Relaxed structures from a DFT study of these cases:
- a single Cu adatom on Co(0001)
- a 2-atom Cu cluster on Co(0001)
- a 3-atom Cu cluster on Co(0001)
- a 4-atom Cu cluster on Co(0001)
- a 5-atom Cu cluster on Co(0001)
- a 6-atom Cu cluster on Co(0001)

They can include metastable forms and reference structures, such as a clean host or a free molecule. Learned potentials proposed many of the starting structures, and made any amorphous part.

A clean slab (Co64, net moment 116.7 μB), relaxed in r2SCAN+rVV10 with the first 32 atoms held:
64
Lattice="9.8556 0 0 4.9278 8.5352 0 0 0 24.5" pbc="T T F"
Co 0 0 2
Co 2.464 0 2
Co 4.928 0 2
Co 7.392 0 2
Co 1.232 2.134 2
Co 3.696 2.134 2
Co 6.16 2.134 2
Co 8.624 2.134 2
Co 2.464 4.268 2
Co 4.928 4.268 2
Co 7.392 4.268 2
Co 9.856 4.268 2
Co 3.696 6.401 2
Co 6.16 6.401 2
Co 8.624 6.401 2
Co 11.088 6.401 2
Co 2.464 1.423 4.003
Co 4.928 1.423 4.003
Co 7.392 1.423 4.003
Co 9.856 1.423 4.003
Co 3.696 3.556 4.003
Co 6.16 3.556 4.003
Co 8.624 3.556 4.003
Co 11.088 3.556 4.003
Co 4.928 5.69 4.003
Co 7.392 5.69 4.003
Co 9.856 5.69 4.003
Co 12.319 5.69 4.003
Co 6.16 7.824 4.003
Co 8.624 7.824 4.003
Co 11.088 7.824 4.003
Co 13.551 7.824 4.003
Co 0 0 6.068
Co 2.464 0 6.068
Co 4.928 0 6.068
Co 7.392 0 6.068
Co 1.232 2.134 6.068
Co 3.696 2.134 6.068
Co 6.16 2.134 6.068
Co 8.624 2.134 6.068
Co 2.464 4.268 6.068
Co 4.928 4.268 6.068
Co 7.392 4.268 6.068
Co 9.856 4.268 6.068
Co 3.696 6.401 6.068
Co 6.16 6.401 6.068
Co 8.624 6.401 6.068
Co 11.088 6.401 6.068
Co 2.464 1.423 7.991
Co 4.928 1.423 7.991
Co 7.392 1.423 7.991
Co 9.856 1.423 7.991
Co 3.696 3.556 7.991
Co 6.16 3.556 7.991
Co 8.624 3.556 7.991
Co 11.088 3.556 7.991
Co 4.928 5.69 7.991
Co 7.392 5.69 7.991
Co 9.856 5.69 7.991
Co 12.319 5.69 7.991
Co 6.16 7.824 7.991
Co 8.624 7.824 7.991
Co 11.088 7.824 7.991
Co 13.551 7.824 7.991

A clean slab (Co64, net moment 111.1 μB), relaxed in RPBE with the first 32 atoms held:
64
Lattice="10.0624 0 0 5.0312 8.7143 0 0 0 25.014" pbc="T T F"
Co 0 0 2.042
Co 2.516 0 2.042
Co 5.031 0 2.042
Co 7.547 0 2.042
Co 1.258 2.179 2.042
Co 3.773 2.179 2.042
Co 6.289 2.179 2.042
Co 8.805 2.179 2.042
Co 2.516 4.357 2.042
Co 5.031 4.357 2.042
Co 7.547 4.357 2.042
Co 10.062 4.357 2.042
Co 3.773 6.536 2.042
Co 6.289 6.536 2.042
Co 8.805 6.536 2.042
Co 11.32 6.536 2.042
Co 2.516 1.452 4.087
Co 5.031 1.452 4.087
Co 7.547 1.452 4.087
Co 10.062 1.452 4.087
Co 3.773 3.631 4.087
Co 6.289 3.631 4.087
Co 8.805 3.631 4.087
Co 11.32 3.631 4.087
Co 5.031 5.809 4.087
Co 7.547 5.809 4.087
Co 10.062 5.809 4.087
Co 12.578 5.809 4.087
Co 6.289 7.988 4.087
Co 8.805 7.988 4.087
Co 11.32 7.988 4.087
Co 13.836 7.988 4.087
Co 0 0 6.174
Co 2.516 0 6.174
Co 5.031 0 6.174
Co 7.547 0 6.174
Co 1.258 2.179 6.174
Co 3.773 2.179 6.174
Co 6.289 2.179 6.174
Co 8.805 2.179 6.174
Co 2.516 4.357 6.174
Co 5.031 4.357 6.174
Co 7.547 4.357 6.174
Co 10.062 4.357 6.174
Co 3.773 6.536 6.174
Co 6.289 6.536 6.174
Co 8.805 6.536 6.174
Co 11.32 6.536 6.174
Co 2.516 1.452 8.137
Co 5.031 1.452 8.137
Co 7.547 1.452 8.137
Co 10.062 1.452 8.137
Co 3.773 3.631 8.137
Co 6.289 3.631 8.137
Co 8.805 3.631 8.137
Co 11.32 3.631 8.137
Co 5.031 5.809 8.137
Co 7.547 5.809 8.137
Co 10.062 5.809 8.137
Co 12.578 5.809 8.137
Co 6.289 7.988 8.137
Co 8.805 7.988 8.137
Co 11.32 7.988 8.137
Co 13.836 7.988 8.137

A slab (Co64Cu, net moment 111.1 μB), relaxed in RPBE with the first 32 atoms held:
65
Lattice="10.0624 0 0 5.0312 8.7143 0 0 0 25.014" pbc="T T F"
Co 0 0 2.042
Co 2.516 0 2.042
Co 5.031 0 2.042
Co 7.547 0 2.042
Co 1.258 2.179 2.042
Co 3.773 2.179 2.042
Co 6.289 2.179 2.042
Co 8.804 2.179 2.042
Co 2.516 4.357 2.042
Co 5.031 4.357 2.042
Co 7.547 4.357 2.042
Co 10.062 4.357 2.042
Co 3.773 6.536 2.042
Co 6.289 6.536 2.042
Co 8.804 6.536 2.042
Co 11.32 6.536 2.042
Co 2.516 1.452 4.087
Co 5.031 1.452 4.087
Co 7.547 1.452 4.087
Co 10.062 1.452 4.087
Co 3.773 3.631 4.087
Co 6.289 3.631 4.087
Co 8.804 3.631 4.087
Co 11.32 3.631 4.087
Co 5.031 5.81 4.087
Co 7.547 5.81 4.087
Co 10.062 5.81 4.087
Co 12.578 5.81 4.087
Co 6.289 7.988 4.087
Co 8.804 7.988 4.087
Co 11.32 7.988 4.087
Co 13.836 7.988 4.087
Co 5.03 0 6.175
Co 7.548 -0.001 6.175
Co 3.773 2.179 6.173
Co 6.289 2.177 6.175
Co 8.806 2.179 6.173
Co 11.32 2.183 6.18
Co 2.515 4.357 6.175
Co 5.03 4.358 6.175
Co 7.549 4.358 6.175
Co 10.064 4.357 6.175
Co 3.774 6.537 6.175
Co 6.289 6.537 6.174
Co 8.805 6.538 6.175
Co 11.32 6.536 6.179
Co 7.55 8.712 6.18
Co 15.09 8.713 6.18
Co 2.516 1.453 8.137
Co 5.032 1.453 8.133
Co 7.546 1.453 8.133
Co 10.062 1.453 8.137
Co 3.774 3.631 8.133
Co 6.289 3.631 8.131
Co 8.804 3.632 8.133
Co 5.031 5.808 8.133
Co 7.547 5.809 8.133
Co 10.045 5.799 8.148
Co 12.595 5.799 8.148
Co 6.289 7.988 8.137
Co 11.32 8.008 8.148
Co 11.32 3.637 8.154
Co 8.81 7.985 8.154
Co 13.831 7.985 8.154
Cu 11.32 6.536 10.093

A slab (Co64Cu, net moment 111.1 μB), relaxed in RPBE with the first 32 atoms held:
65
Lattice="10.0624 0 0 5.0312 8.7143 0 0 0 25.014" pbc="T T F"
Co 0 0 2.042
Co 2.516 0 2.042
Co 5.031 0 2.042
Co 7.547 0 2.042
Co 1.258 2.179 2.042
Co 3.773 2.179 2.042
Co 6.289 2.179 2.042
Co 8.804 2.179 2.042
Co 2.516 4.357 2.042
Co 5.031 4.357 2.042
Co 7.547 4.357 2.042
Co 10.062 4.357 2.042
Co 3.773 6.536 2.042
Co 6.289 6.536 2.042
Co 8.804 6.536 2.042
Co 11.32 6.536 2.042
Co 2.516 1.452 4.087
Co 5.031 1.452 4.087
Co 7.547 1.452 4.087
Co 10.062 1.452 4.087
Co 3.773 3.631 4.087
Co 6.289 3.631 4.087
Co 8.804 3.631 4.087
Co 11.32 3.631 4.087
Co 5.031 5.81 4.087
Co 7.547 5.81 4.087
Co 10.062 5.81 4.087
Co 12.578 5.81 4.087
Co 6.289 7.988 4.087
Co 8.804 7.988 4.087
Co 11.32 7.988 4.087
Co 13.836 7.988 4.087
Co 2.515 0 6.177
Co 5.032 0 6.177
Co 1.259 2.179 6.169
Co 3.774 2.18 6.177
Co 6.289 2.179 6.169
Co 8.805 2.178 6.172
Co 2.519 4.356 6.18
Co 5.029 4.356 6.18
Co 7.546 4.358 6.172
Co 10.064 4.358 6.172
Co 3.774 6.536 6.177
Co 6.289 6.539 6.18
Co 8.805 6.537 6.169
Co 11.321 6.539 6.18
Co 5.034 8.713 6.18
Co 12.576 8.713 6.18
Co 2.502 1.46 8.148
Co 5.045 1.46 8.147
Co 7.548 1.453 8.134
Co 10.061 1.453 8.134
Co 6.29 3.631 8.134
Co 8.805 3.631 8.13
Co 11.319 3.631 8.134
Co 5.032 5.809 8.134
Co 7.547 5.808 8.135
Co 10.062 5.808 8.135
Co 12.578 5.809 8.135
Co 8.804 7.972 8.148
Co 13.836 7.989 8.134
Co 3.773 3.62 8.154
Co 6.298 7.993 8.154
Co 11.311 7.993 8.154
Cu 3.775 0.727 10.105

A slab (Co64Cu, net moment 117 μB), relaxed in r2SCAN+rVV10 with the first 32 atoms held:
65
Lattice="9.8556 0 0 4.9278 8.5352 0 0 0 24.5" pbc="T T F"
Co 0 0 2
Co 2.464 0 2
Co 4.928 0 2
Co 7.392 0 2
Co 1.232 2.134 2
Co 3.695 2.134 2
Co 6.16 2.134 2
Co 8.623 2.134 2
Co 2.464 4.268 2
Co 4.928 4.268 2
Co 7.392 4.268 2
Co 9.855 4.268 2
Co 3.695 6.402 2
Co 6.16 6.402 2
Co 8.623 6.402 2
Co 11.087 6.402 2
Co 2.464 1.422 4.003
Co 4.928 1.422 4.003
Co 7.392 1.422 4.003
Co 9.855 1.422 4.003
Co 3.695 3.556 4.003
Co 6.16 3.556 4.003
Co 8.623 3.556 4.003
Co 11.087 3.556 4.003
Co 4.928 5.691 4.003
Co 7.392 5.691 4.003
Co 9.855 5.691 4.003
Co 12.32 5.691 4.003
Co 6.16 7.824 4.003
Co 8.623 7.824 4.003
Co 11.087 7.824 4.003
Co 13.552 7.824 4.003
Co 4.925 0 6.07
Co 7.395 0 6.07
Co 3.695 2.133 6.068
Co 6.16 2.132 6.067
Co 8.625 2.133 6.068
Co 11.088 2.136 6.078
Co 2.462 4.265 6.07
Co 4.927 4.269 6.068
Co 7.393 4.269 6.068
Co 9.858 4.265 6.07
Co 3.697 6.404 6.07
Co 6.16 6.403 6.068
Co 8.623 6.404 6.07
Co 11.088 6.402 6.069
Co 7.394 8.534 6.078
Co 14.781 8.534 6.078
Co 2.466 1.424 7.998
Co 4.928 1.423 7.993
Co 7.392 1.422 7.993
Co 9.854 1.424 7.998
Co 3.696 3.557 7.993
Co 6.16 3.557 7.99
Co 8.624 3.557 7.993
Co 11.088 3.569 8.016
Co 4.928 5.691 7.993
Co 7.392 5.691 7.993
Co 9.833 5.677 8.003
Co 12.343 5.677 8.003
Co 6.16 7.822 7.999
Co 8.635 7.818 8.016
Co 13.541 7.818 8.016
Co 11.088 7.851 8.003
Cu 11.088 6.402 9.874

A slab (Co64Cu2, net moment 111.3 μB), relaxed in RPBE with the first 32 atoms held:
66
Lattice="10.0624 0 0 5.0312 8.7143 0 0 0 25.014" pbc="T T F"
Co 0 0 2.042
Co 2.516 0 2.042
Co 5.031 0 2.042
Co 7.547 0 2.042
Co 1.258 2.179 2.042
Co 3.773 2.179 2.042
Co 6.289 2.179 2.042
Co 8.804 2.179 2.042
Co 2.516 4.357 2.042
Co 5.031 4.357 2.042
Co 7.547 4.357 2.042
Co 10.062 4.357 2.042
Co 3.773 6.536 2.042
Co 6.289 6.536 2.042
Co 8.804 6.536 2.042
Co 11.32 6.536 2.042
Co 2.516 1.452 4.087
Co 5.031 1.452 4.087
Co 7.547 1.452 4.087
Co 10.062 1.452 4.087
Co 3.773 3.631 4.087
Co 6.289 3.631 4.087
Co 8.804 3.631 4.087
Co 11.32 3.631 4.087
Co 5.031 5.81 4.087
Co 7.547 5.81 4.087
Co 10.062 5.81 4.087
Co 12.578 5.81 4.087
Co 6.289 7.988 4.087
Co 8.804 7.988 4.087
Co 11.32 7.988 4.087
Co 13.836 7.988 4.087
Co 2.512 0 6.178
Co 5.032 -0.001 6.174
Co 7.547 0 6.176
Co 1.264 2.182 6.163
Co 3.774 2.179 6.173
Co 6.288 2.179 6.169
Co 8.798 2.182 6.165
Co 2.517 4.358 6.173
Co 5.031 4.357 6.174
Co 7.552 4.355 6.181
Co 10.06 4.354 6.178
Co 3.773 6.535 6.17
Co 6.29 6.541 6.181
Co 8.805 6.536 6.171
Co 11.32 6.536 6.174
Co 5.031 8.706 6.165
Co 5.031 1.452 8.134
Co 10.061 1.451 8.103
Co 3.772 3.631 8.15
Co 6.289 3.63 8.136
Co 5.03 5.81 8.136
Co 7.548 5.81 8.135
Co 10.063 5.808 8.131
Co 12.578 5.809 8.134
Co 8.803 7.99 8.131
Co 11.325 7.991 8.147
Co 2.535 1.452 8.155
Co 7.531 1.453 8.153
Co 8.81 3.619 8.166
Co 11.33 3.648 8.155
Co 6.282 7.998 8.165
Co 13.828 7.975 8.153
Cu 8.947 0.812 10.123
Cu 11.179 2.098 10.113

A slab (Co64Cu2, net moment 111.3 μB), relaxed in RPBE with the first 32 atoms held:
66
Lattice="10.0624 0 0 5.0312 8.7143 0 0 0 25.014" pbc="T T F"
Co 0 0 2.042
Co 2.516 0 2.042
Co 5.031 0 2.042
Co 7.547 0 2.042
Co 1.258 2.179 2.042
Co 3.773 2.179 2.042
Co 6.289 2.179 2.042
Co 8.804 2.179 2.042
Co 2.516 4.357 2.042
Co 5.031 4.357 2.042
Co 7.547 4.357 2.042
Co 10.062 4.357 2.042
Co 3.773 6.536 2.042
Co 6.289 6.536 2.042
Co 8.804 6.536 2.042
Co 11.32 6.536 2.042
Co 2.516 1.452 4.087
Co 5.031 1.452 4.087
Co 7.547 1.452 4.087
Co 10.062 1.452 4.087
Co 3.773 3.631 4.087
Co 6.289 3.631 4.087
Co 8.804 3.631 4.087
Co 11.32 3.631 4.087
Co 5.031 5.81 4.087
Co 7.547 5.81 4.087
Co 10.062 5.81 4.087
Co 12.578 5.81 4.087
Co 6.289 7.988 4.087
Co 8.804 7.988 4.087
Co 11.32 7.988 4.087
Co 13.836 7.988 4.087
Co 1.26 2.181 6.178
Co 3.773 2.181 6.178
Co 6.289 2.176 6.171
Co 8.806 2.176 6.171
Co 2.516 4.359 6.179
Co 5.029 4.355 6.172
Co 7.547 4.359 6.172
Co 10.065 4.355 6.172
Co 3.774 6.535 6.181
Co 6.291 6.539 6.173
Co 8.804 6.539 6.172
Co 11.321 6.535 6.181
Co 5.032 8.712 6.179
Co 7.547 8.711 6.188
Co 10.063 8.712 6.179
Co 12.578 8.711 6.173
Co 2.515 1.453 8.139
Co 5.032 1.454 8.135
Co 7.547 1.452 8.126
Co 10.062 1.455 8.134
Co 3.778 3.635 8.147
Co 6.29 3.631 8.127
Co 8.804 3.631 8.127
Co 11.316 3.636 8.147
Co 5.055 5.8 8.137
Co 7.547 5.808 8.131
Co 10.038 5.8 8.136
Co 12.578 5.795 8.168
Co 6.284 7.983 8.158
Co 8.81 7.983 8.158
Co 11.315 8.008 8.16
Co 13.841 8.009 8.159
Cu 3.779 6.529 10.126
Cu 11.313 6.523 10.127

A slab (Co64Cu2, net moment 117.2 μB), relaxed in r2SCAN+rVV10 with the first 32 atoms held:
66
Lattice="9.8556 0 0 4.9278 8.5352 0 0 0 24.5" pbc="T T F"
Co 0 0 2
Co 2.464 0 2
Co 4.928 0 2
Co 7.392 0 2
Co 1.232 2.134 2
Co 3.695 2.134 2
Co 6.16 2.134 2
Co 8.623 2.134 2
Co 2.464 4.268 2
Co 4.928 4.268 2
Co 7.392 4.268 2
Co 9.855 4.268 2
Co 3.695 6.402 2
Co 6.16 6.402 2
Co 8.623 6.402 2
Co 11.087 6.402 2
Co 2.464 1.422 4.003
Co 4.928 1.422 4.003
Co 7.392 1.422 4.003
Co 9.855 1.422 4.003
Co 3.695 3.556 4.003
Co 6.16 3.556 4.003
Co 8.623 3.556 4.003
Co 11.087 3.556 4.003
Co 4.928 5.691 4.003
Co 7.392 5.691 4.003
Co 9.855 5.691 4.003
Co 12.32 5.691 4.003
Co 6.16 7.824 4.003
Co 8.623 7.824 4.003
Co 11.087 7.824 4.003
Co 13.552 7.824 4.003
Co 1.234 2.134 6.074
Co 3.694 2.134 6.074
Co 6.159 2.132 6.065
Co 8.625 2.132 6.065
Co 2.464 4.266 6.075
Co 4.925 4.265 6.065
Co 7.392 4.269 6.067
Co 9.858 4.265 6.065
Co 6.162 6.405 6.067
Co 8.622 6.405 6.068
Co 11.089 6.402 6.076
Co 13.55 6.402 6.076
Co 4.931 8.533 6.075
Co 7.392 8.531 6.088
Co 9.852 8.533 6.075
Co 12.32 8.532 6.068
Co 2.464 1.422 8.001
Co 4.929 1.424 7.994
Co 7.392 1.422 7.984
Co 9.854 1.424 7.994
Co 3.7 3.562 8.006
Co 6.16 3.556 7.987
Co 8.624 3.556 7.987
Co 11.083 3.562 8.006
Co 4.951 5.679 7.994
Co 7.392 5.69 7.993
Co 9.833 5.679 7.994
Co 12.32 5.664 8.028
Co 6.15 7.815 8.021
Co 8.633 7.815 8.021
Co 11.087 7.848 8.017
Co 13.552 7.848 8.017
Cu 11.089 6.403 9.919
Cu 13.55 6.403 9.919

A slab (Co64Cu3, net moment 111.6 μB), relaxed in RPBE with the first 32 atoms held:
67
Lattice="10.0624 0 0 5.0312 8.7143 0 0 0 25.014" pbc="T T F"
Co 0 0 2.042
Co 2.516 0 2.042
Co 5.031 0 2.042
Co 7.547 0 2.042
Co 1.258 2.179 2.042
Co 3.773 2.179 2.042
Co 6.289 2.179 2.042
Co 8.804 2.179 2.042
Co 2.516 4.357 2.042
Co 5.031 4.357 2.042
Co 7.547 4.357 2.042
Co 10.062 4.357 2.042
Co 3.773 6.536 2.042
Co 6.289 6.536 2.042
Co 8.804 6.536 2.042
Co 11.32 6.536 2.042
Co 2.516 1.452 4.087
Co 5.031 1.452 4.087
Co 7.547 1.452 4.087
Co 10.062 1.452 4.087
Co 3.773 3.631 4.087
Co 6.289 3.631 4.087
Co 8.804 3.631 4.087
Co 11.32 3.631 4.087
Co 5.031 5.81 4.087
Co 7.547 5.81 4.087
Co 10.062 5.81 4.087
Co 12.578 5.81 4.087
Co 6.289 7.988 4.087
Co 8.804 7.988 4.087
Co 11.32 7.988 4.087
Co 13.836 7.988 4.087
Co 0.001 0 6.185
Co 2.515 0.001 6.178
Co 5.032 0 6.178
Co 7.549 0.001 6.178
Co 1.259 2.179 6.185
Co 3.77 2.179 6.167
Co 6.294 2.178 6.167
Co 8.804 2.179 6.185
Co 2.514 4.354 6.168
Co 5.032 4.358 6.169
Co 7.55 4.354 6.167
Co 10.063 4.356 6.178
Co 3.776 6.54 6.167
Co 6.288 6.54 6.167
Co 8.806 6.537 6.178
Co 11.32 6.536 6.178
Co 5.031 1.479 8.129
Co 10.062 1.452 8.143
Co 3.774 3.632 8.128
Co 6.288 3.631 8.128
Co 5.031 5.809 8.128
Co 7.524 5.796 8.13
Co 12.601 5.797 8.13
Co 2.523 1.456 8.152
Co 7.539 1.455 8.152
Co 8.798 3.636 8.152
Co 11.327 3.636 8.152
Co 10.062 5.779 8.164
Co 6.291 7.98 8.152
Co 8.778 8.004 8.163
Co 11.347 8.003 8.163
Co 13.835 7.98 8.152
Cu 5.032 0.013 10.147
Cu 8.792 6.531 10.147
Cu 11.33 6.528 10.147

A slab (Co64Cu3, net moment 111.5 μB), relaxed in RPBE with the first 32 atoms held:
67
Lattice="10.0624 0 0 5.0312 8.7143 0 0 0 25.014" pbc="T T F"
Co 0 0 2.042
Co 2.516 0 2.042
Co 5.031 0 2.042
Co 7.547 0 2.042
Co 1.258 2.179 2.042
Co 3.773 2.179 2.042
Co 6.289 2.179 2.042
Co 8.804 2.179 2.042
Co 2.516 4.357 2.042
Co 5.031 4.357 2.042
Co 7.547 4.357 2.042
Co 10.062 4.357 2.042
Co 3.773 6.536 2.042
Co 6.289 6.536 2.042
Co 8.804 6.536 2.042
Co 11.32 6.536 2.042
Co 2.516 1.452 4.087
Co 5.031 1.452 4.087
Co 7.547 1.452 4.087
Co 10.062 1.452 4.087
Co 3.773 3.631 4.087
Co 6.289 3.631 4.087
Co 8.804 3.631 4.087
Co 11.32 3.631 4.087
Co 5.031 5.81 4.087
Co 7.547 5.81 4.087
Co 10.062 5.81 4.087
Co 12.578 5.81 4.087
Co 6.289 7.988 4.087
Co 8.804 7.988 4.087
Co 11.32 7.988 4.087
Co 13.836 7.988 4.087
Co 2.517 0 6.171
Co 5.032 0 6.179
Co 7.547 0 6.171
Co 3.774 2.179 6.171
Co 6.29 2.179 6.171
Co 8.809 2.181 6.164
Co 11.318 2.181 6.164
Co 2.52 4.36 6.175
Co 5.032 4.357 6.18
Co 7.544 4.36 6.175
Co 10.063 4.354 6.164
Co 3.774 6.537 6.18
Co 6.29 6.537 6.18
Co 8.806 6.537 6.171
Co 11.321 6.537 6.171
Co 5.032 8.711 6.175
Co 2.496 1.464 8.139
Co 7.568 1.464 8.139
Co 10.063 1.455 8.134
Co 3.768 3.624 8.149
Co 6.296 3.624 8.149
Co 8.807 3.63 8.134
Co 11.319 3.63 8.134
Co 5.032 5.81 8.134
Co 7.556 5.808 8.149
Co 10.063 5.787 8.139
Co 12.57 5.808 8.149
Co 6.293 7.997 8.149
Co 13.833 7.997 8.149
Co 5.032 1.478 8.157
Co 8.783 7.976 8.157
Co 11.343 7.976 8.157
Cu 3.766 0.731 10.156
Cu 6.298 0.732 10.156
Cu 10.063 7.253 10.156

A slab (Co64Cu3, net moment 117.3 μB), relaxed in r2SCAN+rVV10 with the first 32 atoms held:
67
Lattice="9.8556 0 0 4.9278 8.5352 0 0 0 24.5" pbc="T T F"
Co 0 0 2
Co 2.464 0 2
Co 4.928 0 2
Co 7.392 0 2
Co 1.232 2.134 2
Co 3.695 2.134 2
Co 6.16 2.134 2
Co 8.623 2.134 2
Co 2.464 4.268 2
Co 4.928 4.268 2
Co 7.392 4.268 2
Co 9.855 4.268 2
Co 3.695 6.402 2
Co 6.16 6.402 2
Co 8.623 6.402 2
Co 11.087 6.402 2
Co 2.464 1.422 4.003
Co 4.928 1.422 4.003
Co 7.392 1.422 4.003
Co 9.855 1.422 4.003
Co 3.695 3.556 4.003
Co 6.16 3.556 4.003
Co 8.623 3.556 4.003
Co 11.087 3.556 4.003
Co 4.928 5.691 4.003
Co 7.392 5.691 4.003
Co 9.855 5.691 4.003
Co 12.32 5.691 4.003
Co 6.16 7.824 4.003
Co 8.623 7.824 4.003
Co 11.087 7.824 4.003
Co 13.552 7.824 4.003
Co 0 0 6.083
Co 2.459 0.003 6.075
Co 7.397 0.003 6.075
Co 1.232 2.134 6.083
Co 3.691 2.134 6.063
Co 6.165 2.134 6.063
Co 8.624 2.134 6.083
Co 2.462 4.263 6.063
Co 4.928 4.268 6.067
Co 7.394 4.263 6.063
Co 9.856 4.262 6.075
Co 3.699 6.406 6.063
Co 6.157 6.406 6.063
Co 8.628 6.404 6.076
Co 11.084 6.404 6.076
Co 9.856 8.531 6.076
Co 2.475 1.425 8.013
Co 4.928 1.446 7.985
Co 7.381 1.424 8.013
Co 9.856 1.423 8.006
Co 3.696 3.557 7.99
Co 6.16 3.557 7.99
Co 8.617 3.565 8.013
Co 11.095 3.566 8.013
Co 4.928 5.69 7.99
Co 7.372 5.679 7.986
Co 9.855 5.657 8.026
Co 12.34 5.679 7.986
Co 6.164 7.814 8.014
Co 8.595 7.841 8.026
Co 11.117 7.841 8.026
Co 13.548 7.814 8.013
Cu 4.929 0.005 9.947
Cu 8.619 6.4 9.947
Cu 11.091 6.399 9.947

A slab (Co64Cu4, net moment 111.9 μB), relaxed in RPBE with the first 32 atoms held:
68
Lattice="10.0624 0 0 5.0312 8.7143 0 0 0 25.014" pbc="T T F"
Co 0 0 2.042
Co 2.516 0 2.042
Co 5.031 0 2.042
Co 7.547 0 2.042
Co 1.258 2.179 2.042
Co 3.773 2.179 2.042
Co 6.289 2.179 2.042
Co 8.804 2.179 2.042
Co 2.516 4.357 2.042
Co 5.031 4.357 2.042
Co 7.547 4.357 2.042
Co 10.062 4.357 2.042
Co 3.773 6.536 2.042
Co 6.289 6.536 2.042
Co 8.804 6.536 2.042
Co 11.32 6.536 2.042
Co 2.516 1.452 4.087
Co 5.031 1.452 4.087
Co 7.547 1.452 4.087
Co 10.062 1.452 4.087
Co 3.773 3.631 4.087
Co 6.289 3.631 4.087
Co 8.804 3.631 4.087
Co 11.32 3.631 4.087
Co 5.031 5.81 4.087
Co 7.547 5.81 4.087
Co 10.062 5.81 4.087
Co 12.578 5.81 4.087
Co 6.289 7.988 4.087
Co 8.804 7.988 4.087
Co 11.32 7.988 4.087
Co 13.836 7.988 4.087
Co 2.516 0.002 6.163
Co 5.029 0.005 6.165
Co 7.548 0 6.173
Co 10.06 0.002 6.182
Co 1.259 2.179 6.179
Co 3.776 2.181 6.185
Co 6.286 2.181 6.178
Co 8.805 2.176 6.182
Co 2.52 4.359 6.183
Co 5.029 4.356 6.194
Co 7.543 4.355 6.175
Co 10.064 4.357 6.162
Co 3.774 6.532 6.178
Co 6.285 6.533 6.174
Co 8.804 6.535 6.167
Co 11.323 6.531 6.165
Co 8.803 3.658 8.141
Co 11.325 3.659 8.147
Co 7.548 5.81 8.133
Co 10.062 5.809 8.125
Co 6.31 7.972 8.141
Co 8.803 7.988 8.125
Co 11.296 7.974 8.126
Co 2.54 1.443 8.151
Co 5.035 1.442 8.155
Co 7.515 1.467 8.154
Co 10.082 1.465 8.173
Co 3.766 3.627 8.169
Co 6.295 3.632 8.16
Co 5.035 5.813 8.159
Co 12.571 5.818 8.154
Co 13.834 7.953 8.154
Cu 12.547 8.696 10.139
Cu 1.269 2.196 10.167
Cu 8.787 2.176 10.187
Cu 15.085 8.709 10.186

A slab (Co64Cu4, net moment 111.8 μB), relaxed in RPBE with the first 32 atoms held:
68
Lattice="10.0624 0 0 5.0312 8.7143 0 0 0 25.014" pbc="T T F"
Co 0 0 2.042
Co 2.516 0 2.042
Co 5.031 0 2.042
Co 7.547 0 2.042
Co 1.258 2.179 2.042
Co 3.773 2.179 2.042
Co 6.289 2.179 2.042
Co 8.804 2.179 2.042
Co 2.516 4.357 2.042
Co 5.031 4.357 2.042
Co 7.547 4.357 2.042
Co 10.062 4.357 2.042
Co 3.773 6.536 2.042
Co 6.289 6.536 2.042
Co 8.804 6.536 2.042
Co 11.32 6.536 2.042
Co 2.516 1.452 4.087
Co 5.031 1.452 4.087
Co 7.547 1.452 4.087
Co 10.062 1.452 4.087
Co 3.773 3.631 4.087
Co 6.289 3.631 4.087
Co 8.804 3.631 4.087
Co 11.32 3.631 4.087
Co 5.031 5.81 4.087
Co 7.547 5.81 4.087
Co 10.062 5.81 4.087
Co 12.578 5.81 4.087
Co 6.289 7.988 4.087
Co 8.804 7.988 4.087
Co 11.32 7.988 4.087
Co 13.836 7.988 4.087
Co 2.515 0.001 6.176
Co 3.771 2.177 6.177
Co 6.288 2.18 6.168
Co 8.807 2.18 6.165
Co 11.319 2.18 6.17
Co 2.519 4.359 6.179
Co 5.029 4.359 6.188
Co 7.542 4.355 6.172
Co 10.063 4.356 6.17
Co 3.774 6.534 6.189
Co 6.286 6.534 6.179
Co 8.805 6.535 6.176
Co 11.318 6.535 6.177
Co 10.058 8.712 6.182
Co 12.579 8.712 6.169
Co 15.089 8.711 6.172
Co 2.497 1.461 8.15
Co 7.568 1.464 8.135
Co 10.061 1.454 8.133
Co 8.805 3.629 8.132
Co 11.318 3.63 8.134
Co 7.543 5.785 8.148
Co 10.06 5.789 8.15
Co 6.265 7.998 8.147
Co 5.04 1.482 8.155
Co 3.769 3.625 8.153
Co 6.295 3.623 8.153
Co 5.039 5.813 8.158
Co 12.57 5.809 8.154
Co 8.787 7.978 8.166
Co 11.351 7.981 8.155
Co 13.834 7.997 8.156
Cu 3.794 0.74 10.194
Cu 6.328 0.748 10.156
Cu 7.534 7.26 10.167
Cu 10.083 7.272 10.194
